Relaxed surfaces of ScSb (Fm-3m)

Miller indices refer to the conventional cell with roughly a = 5.8 Å. A slab's termination, or an adsorbate's site, needn't be the most stable one. Unless it was free, the lattice is the bulk crystal's, which may come from another functional.

A (310) slab (30 Sb and 30 Sc atoms), relaxed in r2SCAN+rVV10:
60
Lattice="5.8595 0 0 0 18.5292 0 0 0 28.7969" pbc="T T F"
Sb 2.93 0.119 7.298
Sc 0 0.292 7.662
Sb 0 12.093 8.178
Sb 0 2.964 8.319
Sc 2.93 2.768 8.528
Sc 2.93 12.275 8.527
Sb 2.93 5.58 9.235
Sb 2.93 14.931 9.209
Sc 0 14.71 9.411
Sc 0 5.564 9.505
Sb 0 8.347 10.084
Sc 2.93 17.669 10.097
Sb 0 17.575 10.209
Sc 2.93 8.194 10.372
Sc 0 11.101 10.984
Sb 2.93 11.07 11.081
Sc 0 1.864 11.158
Sb 2.93 1.862 11.22
Sc 2.93 13.908 12.043
Sc 2.93 4.63 12.115
Sb 0 13.88 12.106
Sb 0 4.609 12.174
Sc 0 7.452 12.937
Sc 0 16.66 13.04
Sb 2.93 16.687 12.957
Sb 2.93 7.395 13.087
Sc 2.93 0.919 13.948
Sb 0 10.213 13.867
Sc 2.93 10.217 13.879
Sb 0 0.918 13.953
Sc 0 12.978 14.849
Sb 2.93 12.979 14.844
Sc 0 3.68 14.918
Sb 2.93 3.683 14.93
Sb 0 6.501 15.71
Sb 0 15.739 15.84
Sc 2.93 15.766 15.757
Sc 2.93 6.445 15.86
Sb 2.93 9.288 16.623
Sb 2.93 0.017 16.691
Sc 0 9.267 16.682
Sc 0 18.518 16.754
Sb 0 12.035 17.577
Sc 2.93 12.033 17.639
Sb 0 2.827 17.716
Sc 2.93 2.796 17.813
Sc 0 5.703 18.424
Sb 2.93 14.852 18.588
Sb 2.93 5.55 18.713
Sc 0 14.757 18.7
Sc 2.93 8.333 19.292
Sc 2.93 17.716 19.385
Sb 0 8.317 19.562
Sb 0 17.496 19.588
Sc 0 1.622 20.27
Sc 0 11.129 20.269
Sb 2.93 10.933 20.478
Sb 2.93 1.804 20.619
Sc 2.93 13.605 21.135
Sb 0 13.778 21.499

A (310) slab (15 Sb and 15 Sc atoms), relaxed in r2SCAN+rVV10:
30
Lattice="5.8595 0 0 0 9.2646 0 0 0 27.8705" pbc="T T F"
Sb 2.93 0.085 7.272
Sc 0 0.26 7.607
Sb 0 2.925 8.292
Sc 2.93 2.738 8.516
Sb 2.93 5.542 9.209
Sc 0 5.495 9.473
Sc 2.93 8.321 10.068
Sb 0 8.33 10.173
Sc 0 1.862 11.142
Sb 2.93 1.826 11.197
Sc 2.93 4.633 12.083
Sb 0 4.615 12.153
Sc 0 7.433 12.969
Sb 2.93 7.423 12.961
Sb 0 0.926 13.935
Sc 2.93 0.926 13.935
Sc 0 3.685 14.901
Sb 2.93 3.695 14.909
Sb 0 6.502 15.718
Sc 2.93 6.485 15.787
Sb 2.93 0.027 16.674
Sc 0 9.256 16.729
Sb 0 2.787 17.698
Sc 2.93 2.796 17.802
Sc 0 5.623 18.397
Sb 2.93 5.575 18.662
Sc 2.93 8.379 19.354
Sb 0 8.193 19.578
Sc 0 1.593 20.264
Sb 2.93 1.767 20.599

A (110) slab (16 Sb and 16 Sc atoms), relaxed in r2SCAN+rVV10:
32
Lattice="5.8595 0 0 0 8.2865 0 0 0 31.473" pbc="T T F"
Sb 2.93 0 7.353
Sc 0 0 7.759
Sb 0 2.165 9.478
Sb 0 6.121 9.478
Sc 2.93 1.879 9.572
Sc 2.93 6.407 9.572
Sb 2.93 4.143 11.482
Sc 0 0 11.578
Sc 0 4.143 11.572
Sb 2.93 0 11.699
Sb 0 2.062 13.661
Sc 2.93 2.137 13.67
Sc 2.93 6.15 13.67
Sb 0 6.225 13.661
Sb 2.93 0 15.702
Sc 0 4.143 15.723
Sc 0 0 15.75
Sb 2.93 4.143 15.771
Sc 2.93 2.007 17.803
Sb 0 2.081 17.812
Sb 0 6.205 17.812
Sc 2.93 6.28 17.803
Sb 2.93 4.143 19.774
Sc 0 0 19.901
Sc 0 4.143 19.895
Sb 2.93 0 19.991
Sc 2.93 2.264 21.901
Sc 2.93 6.023 21.901
Sb 0 1.978 21.995
Sb 0 6.308 21.995
Sc 0 4.143 23.714
Sb 2.93 4.143 24.12

A (210) slab (12 Sb and 12 Sc atoms), relaxed in r2SCAN+rVV10:
24
Lattice="5.8595 0 0 -2.9297 6.5511 0 0 0 29.3124" pbc="T T F"
Sb 2.93 0.056 7.29
Sc 0 0.175 7.675
Sb 0 2.716 8.695
Sc 2.93 2.465 8.889
Sb 2.93 5.189 10.045
Sc 0 5.294 9.955
Sc 0 1.318 11.362
Sb 2.93 1.291 11.461
Sb 0 3.951 12.636
Sc 2.93 3.934 12.709
Sb 0 0.009 13.983
Sc 0 6.513 14.045
Sb 2.93 2.611 15.329
Sc 0 2.658 15.268
Sc 2.93 5.238 16.603
Sb 0 5.221 16.676
Sb 0 1.33 17.852
Sc 2.93 1.303 17.951
Sb 2.93 3.982 19.267
Sc 0 3.877 19.357
Sc 0 0.155 20.423
Sb 0 6.455 20.617
Sc 2.93 2.446 21.637
Sb 0 2.564 22.022
